Relaxed structures from a DFT study of these cases:
- a Ga dangling bond (backed by three N) with added F near the interface of SiO2 on the polar faces of GaN
- a Ga dangling bond (backed by three N) near the interface of SiO2 on the polar faces of GaN

They can include metastable forms and reference structures, such as a clean host or a free molecule. Learned potentials proposed many of the starting structures, and made any amorphous part.

A periodic cell (FGa79H6N75O73Si33, net moment 1 μB), relaxed in HSE06:
267
Lattice="11.4786 0 0 -0.4415 11.4701 0 0.483 -0.349 25.1699" pbc="T T T"
N 2.307 8.849 0.438
N 8.462 7.215 0.462
N 9.424 4.153 0.624
N 5.393 8.014 0.639
N 4.606 11.116 0.602
N 6.229 4.873 0.687
N 3.237 5.732 0.7
N 0.132 6.471 0.695
N 10.717 9.579 0.805
N 7.731 10.416 0.788
N 1.9 0.458 0.856
N 10.327 1.194 0.885
N 7.203 1.943 0.892
N 1.028 3.467 0.851
N 4.122 2.719 0.971
Ga 8.019 5.376 1.111
Ga 10.282 7.745 1.173
Ga 7.163 8.62 1.187
Ga 4.078 9.351 1.22
Ga 11.132 4.732 1.346
Ga 1.894 7.058 1.256
Ga 1.038 10.089 1.32
Ga 6.76 0.135 1.387
Ga 3.73 0.883 1.359
Ga 8.989 2.434 1.422
Ga 2.779 3.998 1.437
Ga 5.014 6.209 1.357
Ga 0.573 1.705 1.497
Ga 5.886 3.202 1.53
Ga 9.458 10.9 1.477
N 8.085 5.396 3.065
N 7.163 8.627 3.104
N 1.901 7.044 3.243
N 10.254 7.773 3.212
N 4.099 9.313 3.223
N 6.753 0.133 3.345
N 3.684 0.89 3.337
N 11.156 4.722 3.308
N 5.007 6.262 3.301
N 1.02 10.063 3.282
N 0.588 1.677 3.418
N 8.962 2.429 3.378
N 5.877 3.205 3.441
N 2.776 3.981 3.37
Ga 8.449 7.237 3.447
N 9.424 10.847 3.403
Ga 9.379 4.238 3.932
Ga 3.237 5.775 3.943
Ga 0.125 6.515 3.897
Ga 5.459 8.052 3.93
Ga 2.358 8.813 3.932
Ga 10.737 9.542 3.944
Ga 7.638 10.317 3.945
Ga 1.916 0.376 3.964
Ga 10.293 1.168 4.023
Ga 7.193 1.909 4.01
Ga 4.096 2.683 4.005
Ga 1.009 3.475 3.996
Ga 6.361 5.021 3.991
Ga 4.548 11.075 3.964
F 7.323 6.909 4.874
N 1.893 0.384 5.918
N 7.176 1.899 5.949
N 0.99 3.465 5.929
N 9.355 4.258 5.899
N 3.243 5.757 5.893
N 0.148 6.519 5.873
N 5.397 8.077 5.935
N 2.341 8.827 5.898
N 10.757 9.564 5.899
N 7.633 10.29 5.915
N 4.542 11.088 5.931
N 10.281 1.154 5.971
N 4.068 2.682 5.956
N 6.297 4.943 5.968
Ga 8.937 2.45 6.536
Ga 11.136 4.733 6.533
Ga 1.93 7.029 6.509
N 8.594 7.295 6.548
Ga 6.758 0.114 6.568
Ga 3.649 0.889 6.559
Ga 0.59 1.671 6.567
Ga 5.845 3.184 6.577
Ga 2.75 3.991 6.556
Ga 5 6.264 6.581
Ga 10.4 7.821 6.615
Ga 4.093 9.316 6.594
Ga 1.022 10.091 6.578
Ga 9.405 10.806 6.553
Ga 8.027 5.446 6.697
Ga 7.142 8.57 6.674
N 1.931 7.033 8.44
N 6.764 0.128 8.53
N 3.64 0.889 8.513
N 0.603 1.659 8.525
N 8.921 2.443 8.469
N 5.834 3.206 8.526
N 2.715 4.001 8.5
N 11.133 4.707 8.48
N 9.427 10.796 8.506
N 4.992 6.261 8.554
N 10.302 7.8 8.572
N 7.165 8.573 8.635
N 4.113 9.31 8.572
N 1.012 10.088 8.557
N 8.017 5.459 8.656
Ga 10.265 1.16 9.02
Ga 0.176 6.496 9.037
Ga 7.162 1.936 9.141
Ga 4.042 2.714 9.072
Ga 4.545 11.124 9.136
Ga 1.906 0.389 9.231
Ga 0.973 3.45 9.187
Ga 9.378 4.194 9.172
Ga 3.218 5.761 9.186
Ga 8.505 7.272 9.213
Ga 2.324 8.788 9.154
Ga 10.752 9.554 9.246
Ga 7.669 10.347 9.212
Ga 6.244 4.959 9.284
Ga 5.436 8.014 9.251
N 10.232 1.171 10.899
N 0.228 6.501 10.898
N 3.982 2.748 10.956
N 7.123 1.946 11.091
N 9.364 4.186 11.104
N 3.225 5.755 11.111
N 2.365 8.791 11.101
N 4.532 11.143 11.12
N 0.897 3.418 11.21
N 8.508 7.26 11.202
N 7.742 10.369 11.153
N 1.926 0.396 11.288
N 6.206 4.941 11.291
N 5.468 8.041 11.266
N 10.789 9.483 11.274
Ga 4.117 9.335 11.49
Ga 11.107 4.827 11.635
Ga 6.793 0.155 11.722
Ga 3.741 1.038 11.739
Ga 0.434 1.566 11.7
Ga 8.92 2.398 11.68
Ga 5.714 3.105 11.739
Ga 10.347 7.585 11.677
Ga 9.538 10.904 11.704
Ga 2.713 3.988 11.793
Ga 8.018 5.436 11.786
Ga 1.898 6.99 11.8
Ga 7.265 8.61 11.903
Ga 1.093 10.027 11.93
Ga 4.904 6.255 11.988
O 10.632 6.028 13.079
O 10.959 0.332 13.194
O 4.871 2.045 13.215
H 2.712 3.926 13.324
H 1.688 6.931 13.314
O 8.938 1.979 13.441
O 6.637 -0.157 13.462
O 8.187 5.289 13.575
O 7.384 8.942 13.695
O 1.481 9.764 13.67
O 4.769 6.368 13.811
Si 9.823 0.922 14.263
Si 9.603 5.567 14.26
Si 7.067 10.36 14.413
O 8.499 11.112 14.746
Si 4.945 2.419 14.818
O 6.046 3.626 14.892
O 3.136 8.062 14.949
O 10.14 4.244 14.989
Si 2.38 9.488 14.96
O 3.553 10.619 14.97
Si 3.906 6.657 15.142
O 3.495 2.905 15.335
O 2.793 5.471 15.337
O 9.609 6.817 15.288
O 10.574 1.67 15.48
O 5.41 1.193 15.747
O 0.971 3.481 15.708
O 6.105 10.248 15.726
Si 2.479 4.007 15.943
Si 10.883 3.191 15.955
O 7.351 5.833 16.041
Si 4.734 11.074 15.985
Si 6.766 4.305 16.177
O 1.517 9.586 16.306
Si 8.503 6.931 16.445
O 4.763 6.761 16.554
O 7.897 3.294 16.717
O 8.175 8.507 16.672
O 10.481 9.859 16.849
O 5.617 4.427 17.316
O 10.338 3.331 17.491
O 2.626 4.093 17.526
Si 0.473 9.587 17.505
Si 9.008 9.641 17.49
O 4.227 10.801 17.493
O 8.097 10.963 17.687
Si 5.257 5.916 17.867
O 9.098 6.447 17.867
Si 8.807 3.192 18.06
O 0.519 8.157 18.285
O 0.876 10.787 18.532
O 6.588 6.414 18.695
O 8.552 1.808 18.831
Si 2.738 4.85 18.927
O 4.056 5.797 18.933
Si 4.866 -0.186 19.024
Si 7.995 0.305 18.995
O 9.376 9.198 19.009
O 8.346 4.349 19.106
Si 8.12 5.954 19.062
O 6.407 0.26 19.154
O 1.45 5.79 19.194
O 3.981 1.15 19.284
Si 0.984 7.29 19.575
O 2.883 3.643 19.969
O 4.01 10.038 20
Si 1.177 -0.149 20.06
O 2.258 8.034 20.226
O 1.634 1.386 20.28
Si 3.11 2.085 20.289
O 8.137 11.071 20.337
O 8.588 6.62 20.445
Si 9.422 10.105 20.356
O 10.68 11.104 20.491
O 11.223 7.133 20.626
Si 2.856 9.362 20.929
O 1.662 10.445 21.043
Si 9.764 7.365 21.27
O 9.472 8.947 21.464
O 3.935 2.173 21.671
O 5.338 0.029 22.326
O 3.234 8.918 22.45
Si 4.822 1.463 22.795
O 9.652 6.765 22.794
O 5.719 8.957 23.38
O 9.83 2.221 23.523
O 4.935 4.492 23.452
O 11.06 4.612 23.468
O 1.138 7.634 23.516
O 6.033 2.232 23.551
O 8.371 4.384 23.621
O 2.341 5.012 23.554
O 6.976 6.577 23.617
O 7.789 -0.232 23.745
O 1.151 1.181 23.741
O 4.258 6.908 23.773
Si 2.304 8.688 23.777
O 8.308 8.66 23.819
Ga 5.609 10.696 23.764
O 9.926 10.663 23.784
Ga 6.599 3.984 23.926
Ga 0.784 5.878 23.899
Si 8.524 7.074 23.9
O 1.664 10.19 23.879
O 3.716 1.02 23.961
Si 9.822 3.749 23.977
Si 5.72 7.553 24.046
Ga 10.881 0.896 24.077
Si 3.789 5.372 24.07
Si 8.455 10.206 24.197
Si 2.332 0.265 24.269
H 7.646 1.558 25.038
H 1.528 3.057 25
H 11.154 9.372 24.962
H 4.686 2.383 25.127

A periodic cell (FGa79H6N75O73Si33, charge -1), relaxed in HSE06:
267
Lattice="11.4786 0 0 -0.4415 11.4701 0 0.483 -0.349 25.1699" pbc="T T T"
N 2.304 8.852 0.444
N 8.462 7.218 0.491
N 4.598 11.119 0.613
N 9.395 4.175 0.665
N 6.248 4.883 0.719
N 3.205 5.728 0.684
N 0.116 6.48 0.715
N 5.409 8.021 0.672
N 10.711 9.569 0.831
N 7.725 10.386 0.821
N 1.894 0.462 0.86
N 10.317 1.195 0.905
N 7.197 1.935 0.901
N 1.012 3.467 0.854
N 4.115 2.723 0.974
Ga 8.025 5.428 1.24
Ga 4.079 9.349 1.234
Ga 4.982 6.201 1.343
Ga 1.879 7.06 1.269
Ga 10.251 7.738 1.264
Ga 7.2 8.576 1.304
Ga 1.03 10.089 1.333
Ga 6.76 0.125 1.401
Ga 3.724 0.886 1.372
Ga 8.978 2.439 1.439
Ga 2.765 3.997 1.438
Ga 11.121 4.739 1.365
Ga 0.564 1.706 1.51
Ga 5.883 3.201 1.533
Ga 9.454 10.895 1.497
N 8.11 5.447 3.182
N 4.909 6.234 3.243
N 1.881 7.052 3.248
N 10.254 7.778 3.246
N 7.207 8.613 3.211
N 4.086 9.321 3.226
N 3.677 0.89 3.345
N 11.159 4.72 3.32
N 1.021 10.071 3.29
N 6.745 0.137 3.354
N 0.582 1.675 3.427
N 8.956 2.425 3.39
N 5.866 3.191 3.441
N 2.757 3.965 3.37
N 9.427 10.853 3.418
Ga 9.38 4.234 3.947
Ga 3.198 5.767 3.933
Ga 0.111 6.526 3.91
Ga 8.485 7.257 3.937
Ga 5.431 8.028 3.928
Ga 2.351 8.814 3.938
Ga 1.911 0.375 3.972
Ga 10.289 1.168 4.03
Ga 7.186 1.91 4.018
Ga 4.087 2.683 4.009
Ga 1 3.471 4.001
Ga 6.315 5.017 3.983
Ga 10.738 9.536 3.953
Ga 7.637 10.328 3.958
Ga 4.543 11.074 3.972
F 6.749 6.777 4.723
N 1.889 0.383 5.927
N 0.996 3.461 5.936
N 9.372 4.239 5.908
N 3.234 5.759 5.889
N 0.151 6.519 5.886
N 2.332 8.835 5.905
N 10.755 9.567 5.909
N 7.635 10.311 5.923
N 4.532 11.102 5.94
N 10.283 1.159 5.979
N 7.175 1.889 5.957
N 4.064 2.681 5.962
N 6.282 4.897 5.998
N 8.611 7.298 5.977
N 5.351 8.115 5.977
Ga 8.933 2.452 6.534
Ga 11.143 4.735 6.525
Ga 1.924 7.034 6.504
Ga 9.407 10.809 6.543
Ga 6.755 0.106 6.567
Ga 3.64 0.895 6.56
Ga 0.589 1.673 6.565
Ga 5.847 3.165 6.591
Ga 2.754 3.997 6.552
Ga 8.045 5.513 6.579
Ga 5.002 6.266 6.562
Ga 10.322 7.8 6.574
Ga 7.189 8.522 6.56
Ga 4.076 9.339 6.613
Ga 1.009 10.087 6.576
N 1.935 7.038 8.44
N 6.764 0.123 8.533
N 3.637 0.896 8.518
N 0.604 1.661 8.528
N 8.92 2.445 8.469
N 5.838 3.196 8.542
N 2.719 4.005 8.501
N 11.14 4.71 8.477
N 4.99 6.26 8.546
N 10.287 7.797 8.533
N 7.201 8.547 8.547
N 9.432 10.802 8.501
N 8.035 5.499 8.566
N 4.112 9.321 8.596
N 1.014 10.089 8.56
Ga 10.265 1.164 9.01
Ga 0.171 6.508 9.009
Ga 7.169 1.929 9.137
Ga 4.041 2.719 9.072
Ga 9.371 4.214 9.124
Ga 4.545 11.135 9.134
Ga 1.905 0.388 9.225
Ga 0.976 3.455 9.176
Ga 6.267 4.97 9.228
Ga 3.221 5.765 9.178
Ga 8.518 7.274 9.188
Ga 5.461 8.017 9.193
Ga 2.322 8.788 9.153
Ga 10.75 9.544 9.215
Ga 7.672 10.325 9.166
N 10.233 1.174 10.892
N 0.228 6.507 10.878
N 3.98 2.75 10.959
N 7.128 1.943 11.089
N 9.357 4.195 11.069
N 3.227 5.756 11.107
N 2.365 8.79 11.104
N 7.74 10.36 11.121
N 4.533 11.146 11.121
N 0.897 3.421 11.204
N 8.511 7.261 11.182
N 5.485 8.042 11.229
N 1.928 0.396 11.291
N 6.217 4.945 11.257
N 10.792 9.482 11.258
Ga 4.127 9.329 11.447
Ga 11.102 4.83 11.601
Ga 10.349 7.591 11.65
Ga 6.798 0.149 11.701
Ga 3.743 1.038 11.735
Ga 0.437 1.569 11.682
Ga 8.923 2.406 11.662
Ga 5.72 3.111 11.712
Ga 9.537 10.9 11.675
Ga 2.712 3.992 11.789
Ga 8.02 5.439 11.764
Ga 1.895 6.989 11.79
Ga 7.27 8.611 11.88
Ga 1.093 10.026 11.926
Ga 4.916 6.259 11.953
O 10.636 6.015 13.063
O 10.953 0.315 13.183
O 4.875 2.047 13.212
H 2.705 3.924 13.32
H 1.679 6.924 13.304
O 6.653 -0.146 13.448
O 8.957 1.993 13.429
O 8.188 5.288 13.559
O 7.395 8.95 13.676
O 1.473 9.76 13.675
O 4.785 6.369 13.786
Si 9.829 0.922 14.246
Si 9.605 5.562 14.242
Si 7.073 10.366 14.397
O 8.497 11.123 14.75
Si 4.95 2.414 14.811
O 6.053 3.62 14.893
O 3.156 8.061 14.934
O 10.133 4.244 14.99
Si 2.382 9.478 14.954
O 3.545 10.62 14.979
Si 3.926 6.655 15.119
O 3.503 2.903 15.339
O 2.811 5.472 15.32
O 9.613 6.813 15.273
O 10.588 1.669 15.464
O 5.411 1.188 15.745
O 0.975 3.49 15.694
O 6.107 10.242 15.708
Si 10.888 3.19 15.941
Si 2.486 4.012 15.93
O 7.365 5.821 16.038
Si 4.739 11.068 15.981
Si 6.775 4.295 16.175
O 1.525 9.55 16.308
Si 8.515 6.922 16.438
O 4.783 6.753 16.536
O 7.903 3.28 16.716
O 8.184 8.498 16.669
O 10.492 9.847 16.855
O 5.628 4.421 17.316
O 10.348 3.321 17.481
O 2.621 4.109 17.514
Si 0.484 9.571 17.51
Si 9.015 9.631 17.491
O 4.248 10.788 17.495
O 8.106 10.954 17.686
Si 5.271 5.914 17.856
O 9.113 6.441 17.861
Si 8.819 3.184 18.056
O 0.521 8.147 18.303
O 0.895 10.778 18.525
O 6.602 6.41 18.686
O 8.565 1.801 18.829
Si 2.749 4.85 18.921
O 4.065 5.801 18.919
Si 4.88 -0.2 19.027
Si 8.008 0.297 18.997
O 9.376 9.187 19.01
O 8.359 4.344 19.098
Si 8.136 5.952 19.06
O 6.421 0.25 19.158
O 1.461 5.785 19.207
O 3.995 1.137 19.278
Si 0.99 7.282 19.595
O 2.908 3.633 19.949
O 4.023 10.027 20.005
Si 1.193 -0.155 20.054
O 2.267 8.031 20.233
O 1.649 1.381 20.268
Si 3.129 2.077 20.285
O 8.153 11.065 20.338
O 8.603 6.614 20.444
Si 9.435 10.094 20.358
O 10.694 11.094 20.475
O 11.229 7.118 20.643
Si 2.867 9.356 20.943
O 1.677 10.443 21.038
Si 9.769 7.352 21.293
O 9.49 8.938 21.465
O 3.954 2.169 21.662
O 5.339 0.029 22.352
O 3.238 8.912 22.46
Si 4.827 1.469 22.811
O 9.647 6.756 22.811
O 5.726 8.96 23.397
O 4.932 4.493 23.472
O 11.056 4.611 23.511
O 2.334 5.051 23.516
O 1.133 7.646 23.521
O 6.034 2.244 23.561
O 9.82 2.232 23.571
O 8.366 4.387 23.607
O 6.981 6.576 23.644
O 1.134 1.174 23.741
O 7.789 -0.241 23.78
O 4.276 6.916 23.794
Si 2.304 8.691 23.793
O 8.322 8.654 23.814
Ga 5.607 10.695 23.794
O 9.915 10.663 23.81
Ga 0.774 5.891 23.93
Si 8.528 7.071 23.938
O 1.676 10.198 23.875
O 3.699 1.043 23.958
Si 9.802 3.764 24.02
Ga 6.605 4.004 23.958
Ga 10.867 0.896 24.107
Si 3.778 5.383 24.066
Si 5.736 7.562 24.082
Si 8.45 10.188 24.234
Si 2.324 0.273 24.276
H 7.649 1.55 25.048
H 1.503 3.054 25.003
H 11.142 9.339 24.986
H 4.677 2.385 25.13

A periodic cell (Ga79H6N75O73Si33), relaxed in r2SCAN:
266
Lattice="11.4786 0 0 -0.4415 11.4701 0 0.483 -0.349 25.1699" pbc="T T T"
N 2.298 8.865 0.426
N 8.465 7.229 0.501
N 9.389 4.213 0.68
N 6.257 4.908 0.73
N 3.223 5.742 0.706
N 0.119 6.504 0.696
N 5.408 8.028 0.685
N 4.609 11.133 0.665
N 1.02 3.479 0.849
N 10.706 9.59 0.83
N 1.89 0.481 0.859
N 10.304 1.214 0.924
N 7.699 10.378 0.887
N 7.195 1.925 0.988
N 4.131 2.736 0.988
Ga 10.258 7.757 1.249
Ga 4.061 9.352 1.222
Ga 11.138 4.762 1.341
Ga 8.023 5.46 1.253
Ga 1.881 7.073 1.252
Ga 7.194 8.551 1.329
Ga 1.029 10.106 1.319
Ga 3.72 0.901 1.378
Ga 8.983 2.477 1.446
Ga 2.775 4.005 1.443
Ga 4.994 6.223 1.359
Ga 6.754 0.128 1.518
Ga 0.558 1.72 1.515
Ga 5.895 3.229 1.545
Ga 9.447 10.91 1.508
N 8.079 5.512 3.243
N 1.893 7.039 3.234
N 10.262 7.796 3.241
N 4.029 9.27 3.206
N 11.206 4.764 3.298
N 4.954 6.305 3.295
N 7.19 8.463 3.269
N 1.02 10.084 3.282
N 3.677 0.905 3.352
N 0.561 1.687 3.433
N 9.028 2.563 3.376
N 5.862 3.346 3.441
N 2.786 3.969 3.377
N 9.406 10.859 3.429
N 6.234 11.311 3.497
Ga 3.209 5.77 3.945
Ga 0.136 6.548 3.903
Ga 8.531 7.252 3.937
Ga 5.393 8.072 3.925
Ga 2.311 8.791 3.934
Ga 1.893 0.396 3.974
Ga 10.243 1.195 4.04
Ga 4.133 2.684 4.021
Ga 1.016 3.479 3.996
Ga 9.462 4.337 3.956
Ga 6.304 5.131 3.975
Ga 10.747 9.561 3.951
Ga 7.695 10.181 4.014
Ga 4.41 10.996 4.004
Ga 7.335 2.463 4.277
N 6.895 0.781 4.638
N 1.867 0.387 5.925
N 1.012 3.455 5.929
N 9.413 4.282 5.908
N 6.312 5.06 5.925
N 3.223 5.747 5.894
N 0.125 6.519 5.876
N 8.528 7.247 5.897
N 5.408 8.032 5.9
N 2.307 8.787 5.894
N 10.748 9.559 5.901
N 10.224 1.177 5.982
N 4.134 2.679 5.968
N 7.68 10.166 5.954
N 4.411 10.975 5.955
Ga 6.704 -0.036 6.373
Ga 8.853 2.502 6.501
Ga 5.946 3.237 6.529
Ga 11.174 4.733 6.543
Ga 1.891 7.01 6.514
Ga 10.275 7.791 6.537
Ga 9.4 10.806 6.546
Ga 3.638 0.88 6.558
Ga 0.561 1.675 6.563
Ga 2.773 3.975 6.555
Ga 8.074 5.509 6.594
Ga 4.965 6.267 6.585
Ga 7.184 8.456 6.596
Ga 4.055 9.232 6.604
Ga 1.01 10.075 6.576
N 6.759 0.14 8.379
N 8.904 2.45 8.432
N 1.926 7.028 8.442
N 3.632 0.893 8.505
N 0.597 1.66 8.519
N 5.853 3.222 8.477
N 2.718 3.997 8.495
N 11.144 4.704 8.483
N 4.981 6.252 8.546
N 10.261 7.788 8.493
N 9.433 10.8 8.492
N 8.035 5.5 8.557
N 7.186 8.523 8.552
N 4.117 9.281 8.57
N 1.013 10.079 8.555
Ga 10.255 1.167 8.99
Ga 4.055 2.716 9.043
Ga 0.156 6.511 9.009
Ga 7.155 1.923 9.089
Ga 9.371 4.211 9.123
Ga 7.657 10.334 9.111
Ga 4.55 11.119 9.069
Ga 1.898 0.386 9.224
Ga 0.977 3.445 9.188
Ga 6.269 4.973 9.237
Ga 3.209 5.755 9.189
Ga 8.515 7.27 9.21
Ga 5.453 8.001 9.226
Ga 2.32 8.778 9.16
Ga 10.742 9.534 9.207
N 10.223 1.18 10.87
N 3.99 2.752 10.93
N 0.223 6.515 10.873
N 7.12 1.936 11.041
N 9.353 4.195 11.061
N 3.222 5.753 11.112
N 2.365 8.788 11.107
N 7.723 10.358 11.071
N 4.539 11.143 11.064
N 0.898 3.418 11.211
N 8.509 7.258 11.182
N 5.479 8.037 11.239
N 10.782 9.48 11.249
N 1.923 0.397 11.28
N 6.215 4.942 11.25
Ga 4.125 9.336 11.464
Ga 8.911 2.404 11.645
Ga 11.103 4.832 11.603
Ga 9.522 10.902 11.649
Ga 6.794 0.146 11.675
Ga 3.747 1.035 11.705
Ga 0.422 1.562 11.7
Ga 5.721 3.103 11.711
Ga 10.347 7.587 11.678
Ga 2.719 3.982 11.793
Ga 8.015 5.437 11.77
Ga 1.891 6.987 11.801
Ga 7.268 8.613 11.871
Ga 1.086 10.028 11.925
Ga 4.912 6.253 11.967
O 10.627 6.032 13.054
O 10.952 0.333 13.165
O 4.893 2.043 13.193
H 2.737 3.91 13.317
H 1.673 6.916 13.308
O 6.643 -0.172 13.418
O 8.928 1.994 13.413
O 8.178 5.295 13.561
O 7.425 8.944 13.662
O 1.455 9.767 13.672
O 4.807 6.363 13.792
Si 9.818 0.934 14.236
Si 9.601 5.575 14.242
Si 7.076 10.358 14.385
O 8.495 11.129 14.736
Si 4.969 2.424 14.798
O 6.066 3.638 14.864
O 3.168 8.077 14.902
Si 2.388 9.494 14.943
O 3.548 10.643 14.95
O 10.14 4.249 14.965
Si 3.936 6.669 15.12
O 3.52 2.91 15.33
O 2.822 5.483 15.323
O 9.624 6.831 15.265
O 10.581 1.681 15.45
O 5.444 1.196 15.726
O 0.987 3.496 15.674
O 6.105 10.234 15.692
Si 10.898 3.202 15.929
Si 2.499 4.017 15.928
O 7.374 5.845 16.027
Si 4.743 11.078 15.964
Si 6.782 4.316 16.155
O 1.546 9.566 16.309
Si 8.523 6.95 16.431
O 4.791 6.788 16.534
O 8.19 8.528 16.647
O 7.911 3.299 16.696
O 10.504 9.878 16.849
O 5.627 4.442 17.292
O 10.359 3.345 17.467
O 2.624 4.102 17.516
Si 0.496 9.594 17.508
Si 9.023 9.656 17.481
O 4.24 10.805 17.477
O 8.108 10.979 17.67
Si 5.275 5.934 17.849
O 9.123 6.478 17.858
Si 8.827 3.206 18.04
O 0.52 8.168 18.299
O 0.912 10.797 18.532
O 6.608 6.43 18.681
O 8.575 1.824 18.82
Si 2.75 4.864 18.918
O 4.066 5.817 18.91
Si 4.877 -0.172 19.008
Si 8.009 0.322 18.982
O 9.376 9.203 19.004
O 6.419 0.283 19.136
O 8.367 4.368 19.084
Si 8.144 5.977 19.055
O 1.461 5.802 19.2
O 3.988 1.164 19.261
Si 0.996 7.303 19.589
O 2.911 3.66 19.964
O 4.027 10.06 20
Si 1.196 -0.136 20.062
O 2.278 8.05 20.227
O 1.651 1.403 20.286
Si 3.132 2.099 20.285
O 8.145 11.086 20.329
O 8.608 6.631 20.449
Si 9.43 10.113 20.354
O 10.693 11.111 20.48
O 11.239 7.146 20.65
Si 2.874 9.38 20.934
O 1.678 10.463 21.055
Si 9.775 7.378 21.292
O 9.478 8.963 21.474
O 3.975 2.18 21.659
O 5.345 0.032 22.374
O 3.25 8.932 22.457
Si 4.835 1.481 22.817
O 9.663 6.78 22.82
O 5.723 8.992 23.435
O 4.928 4.478 23.489
O 11.065 4.608 23.513
O 2.332 5.06 23.543
O 1.12 7.669 23.493
O 6.051 2.241 23.587
O 9.785 2.24 23.611
O 8.366 4.422 23.61
O 6.981 6.592 23.643
O 1.118 1.2 23.742
O 7.792 -0.205 23.839
O 4.285 6.918 23.794
Si 2.293 8.715 23.768
O 8.316 8.67 23.848
Ga 5.61 10.729 23.835
Ga 0.764 5.916 23.904
Si 8.532 7.083 23.936
O 1.66 10.22 23.87
O 9.907 10.666 23.862
O 3.695 1.069 23.966
Si 9.796 3.784 24.026
Ga 6.611 4.01 23.957
Ga 10.854 0.909 24.118
Si 3.783 5.389 24.076
Si 5.738 7.577 24.086
Si 2.316 0.297 24.268
Si 8.435 10.199 24.281
H 1.52 3.062 24.996
H 11.13 9.367 24.984
H 7.632 1.488 25.133
H 4.706 2.401 25.143
